Relaxed structures: Pnnm CaBr2(100) on F-43m InP(111)B

2 cells of CaBr2(100) on 4 of InP(111)B, with [011] along [10-1]; the film is strained by +4.5% and −4.0% in the plane and −1.1% along its normal. The learned potential PET-MAD placed the film on the substrate, for up to three pairs of terminations. DFT then relaxed up to 6 Å on each side of the interface, with the rest of the substrate held and the rest of the film rigid, and the same atoms of each slab alone.

The interface (24 Br, 12 Ca, 28 In and 28 P atoms), relaxed in r2SCAN+rVV10:
92
Lattice="8.3241 0 0 -4.162 7.2089 0 0 0 57.6" pbc="T T F"
P -2.079 6.01 6.741
In -2.077 3.839 8.309
In -3.952 7.098 8.315
In -0.203 7.091 8.316
P 6.247 1.202 8.899
In 2.088 3.614 9.2
P 2.087 1.191 9.49
P -0.014 4.817 9.489
P 4.189 4.822 9.491
In 6.242 1.203 11.679
In 2.081 1.203 12.015
In 0.002 4.806 12.015
In 4.161 4.806 12.016
P 0 2.403 12.775
P 4.162 2.403 12.775
P -2.081 6.007 12.775
P 2.081 6.007 12.775
In 0 2.403 15.324
In 4.162 2.403 15.324
In -2.081 6.007 15.324
In 2.081 6.007 15.324
P 0 0 16.174
P 4.162 0 16.174
P -2.081 3.604 16.174
P 2.081 3.604 16.174
In 0 0 18.722
In 4.162 0 18.722
In -2.081 3.604 18.722
In 2.081 3.604 18.722
P 2.081 1.202 19.572
P 6.243 1.202 19.572
P 0 4.806 19.572
P 4.162 4.806 19.572
In 2.081 1.202 22.121
In 6.243 1.202 22.121
In 0 4.806 22.121
In 4.162 4.806 22.121
P 0 2.403 22.97
P 4.162 2.403 22.97
P -2.081 6.007 22.97
P 2.081 6.007 22.97
In 0.005 2.396 25.525
In 4.144 2.413 25.488
In -2.094 6.015 25.529
In 2.088 6.008 25.526
P 4.163 0.014 26.345
P 6.232 3.596 26.344
P 8.321 0.002 26.367
P 2.082 3.605 26.407
In 8.271 0.03 28.914
In 4.224 0.332 28.865
In 5.987 3.383 28.863
In 2.327 3.463 28.963
Br -0.065 4.843 29.434
P 2.06 1.129 29.919
P 4.216 4.86 29.917
P 6.285 1.178 30.056
Br 1.396 4.007 32.27
Ca 2.02 1.38 32.796
Ca 3.981 4.789 32.795
Br -1.911 5.918 33.887
Br 4.473 2.237 33.975
Br 0.096 2.192 34.866
Br 2.315 6.044 34.865
Ca -0.038 4.836 36.018
Ca 6.142 1.269 36.206
Br 4.063 0.066 37.671
Br 6.144 3.67 37.671
Br 8.224 0.067 37.856
Br 1.981 3.671 37.856
Ca 2.004 1.266 39.394
Ca 4.085 4.871 39.394
Br 4.106 2.467 40.935
Br -2.137 6.071 40.935
Br -0.054 2.468 41.116
Br 2.027 6.072 41.116
Ca 6.167 1.265 42.656
Ca -0.076 4.87 42.656
Br 4.063 0.066 44.195
Br 6.144 3.67 44.195
Br 8.224 0.067 44.38
Br 1.981 3.671 44.38
Ca 1.988 1.262 45.915
Ca 4.069 4.867 45.915
Br -0.086 2.47 47.535
Br 1.995 6.074 47.535
Br 3.972 2.52 47.572
Br -2.271 6.125 47.572
Ca 6.097 1.305 49.12
Ca -0.146 4.91 49.12
Br -1.642 3.37 50.875
Br 0.439 6.975 50.875

The strained slab of Pnnm CaBr2(100) alone (24 Br and 12 Ca atoms), relaxed in r2SCAN+rVV10:
36
Lattice="8.3241 0 0 -4.162 7.2089 0 0 0 33.6" pbc="T T F"
Br 2.534 3.364 6.956
Br -3.719 6.976 6.957
Ca 1.938 1.304 8.716
Ca 4.02 4.909 8.711
Br -0.206 2.53 10.228
Br 1.872 6.136 10.225
Br 4.067 2.478 10.306
Br -2.177 6.078 10.306
Ca 6.154 1.261 11.9
Ca -0.09 4.867 11.9
Br 4.069 0.064 13.441
Br 6.15 3.669 13.441
Br 8.23 0.065 13.625
Br 1.987 3.67 13.625
Ca 2.01 1.265 15.164
Ca 4.091 4.869 15.164
Br 4.112 2.465 16.704
Br -2.131 6.069 16.704
Br -0.049 2.466 16.885
Br 2.032 6.071 16.885
Ca 6.173 1.264 18.425
Ca -0.07 4.868 18.425
Br 4.069 0.064 19.964
Br 6.15 3.669 19.964
Br 8.23 0.065 20.149
Br 1.987 3.67 20.149
Ca 1.994 1.261 21.684
Ca 4.075 4.865 21.684
Br -0.08 2.468 23.304
Br 3.978 2.518 23.341
Br -2.265 6.123 23.341
Br 2.001 6.073 23.304
Ca 6.103 1.304 24.89
Ca -0.141 4.908 24.89
Br -1.636 3.369 26.644
Br 0.445 6.973 26.644

The interface (24 Br, 12 Ca, 28 In and 28 P atoms), relaxed in r2SCAN+rVV10:
92
Lattice="8.3241 0 0 -4.162 7.2089 0 0 0 56" pbc="T T F"
In -2.222 5.916 6.949
In 2.248 5.921 6.949
In 4.173 2.575 6.95
P 0.015 0.289 7.066
P -1.818 3.456 7.065
P 1.844 3.461 7.062
P 0.013 7.205 7.134
In 0.009 0.018 9.654
In -2.058 3.595 9.654
In 2.071 3.595 9.651
In 0.01 7.208 9.744
P 2.083 1.206 10.542
P 6.259 1.204 10.542
P 0.007 4.796 10.542
P 4.169 4.805 10.523
In 2.081 1.202 13.082
In 6.243 1.202 13.082
In 0 4.806 13.082
In 4.162 4.806 13.082
P 0 2.403 13.932
P 4.162 2.403 13.932
P -2.081 6.007 13.932
P 2.081 6.007 13.932
In 0 2.403 16.48
In 4.162 2.403 16.48
In -2.081 6.007 16.48
In 2.081 6.007 16.48
P 0 0 17.33
P 4.162 0 17.33
P -2.081 3.604 17.33
P 2.081 3.604 17.33
In 0 0 19.879
In 4.162 0 19.879
In -2.081 3.604 19.879
In 2.081 3.604 19.879
P 2.081 1.202 20.728
P 6.243 1.202 20.728
P 0 4.806 20.728
P 4.162 4.806 20.728
In 2.081 1.202 23.277
In 6.243 1.202 23.277
In 0 4.806 23.277
In 4.162 4.806 23.277
P 2.096 6.015 24.047
P -0.008 2.401 24.086
P -2.088 6 24.069
P 4.166 2.41 24.289
In -0.033 2.333 26.62
In -2.168 6.017 26.6
In 2.309 6.147 26.555
In 4.228 2.47 26.993
P 0.034 7.113 27.333
P 1.987 3.717 27.392
P 0.1 0.053 27.719
P -1.912 3.704 27.75
In 0.301 5.053 28.923
Br 5.745 0.813 30.175
Br 3.63 4.491 30.192
Ca 4.154 7.152 30.784
Ca 6.053 3.436 30.989
Br -1.558 6.166 31.826
Br 0.426 2.662 31.879
Br 4.404 2.486 33.14
Br 2.395 6.136 33.115
Ca 2.063 3.568 34.282
Ca 0.01 7.131 34.286
Br 2.047 1.127 35.856
Br -0.034 4.731 35.856
Br 6.207 1.126 36.04
Br 4.126 4.731 36.04
Ca 6.22 3.548 37.579
Ca 4.139 7.153 37.579
Br -0.011 2.364 39.12
Br -2.092 5.969 39.12
Br 4.151 2.366 39.3
Br 2.07 5.971 39.3
Ca 2.06 3.548 40.84
Ca -0.021 7.152 40.84
Br 2.047 1.127 42.38
Br -0.034 4.731 42.38
Br 6.207 1.126 42.564
Br 4.126 4.731 42.564
Ca 6.216 3.532 44.1
Ca 4.135 7.137 44.1
Br 4.133 2.34 45.719
Br 2.052 5.944 45.719
Br -0.124 2.275 45.756
Br -2.205 5.88 45.756
Ca 1.99 3.507 47.305
Ca -0.091 7.112 47.305
Br 2.575 1.442 49.059
Br 0.494 5.047 49.059
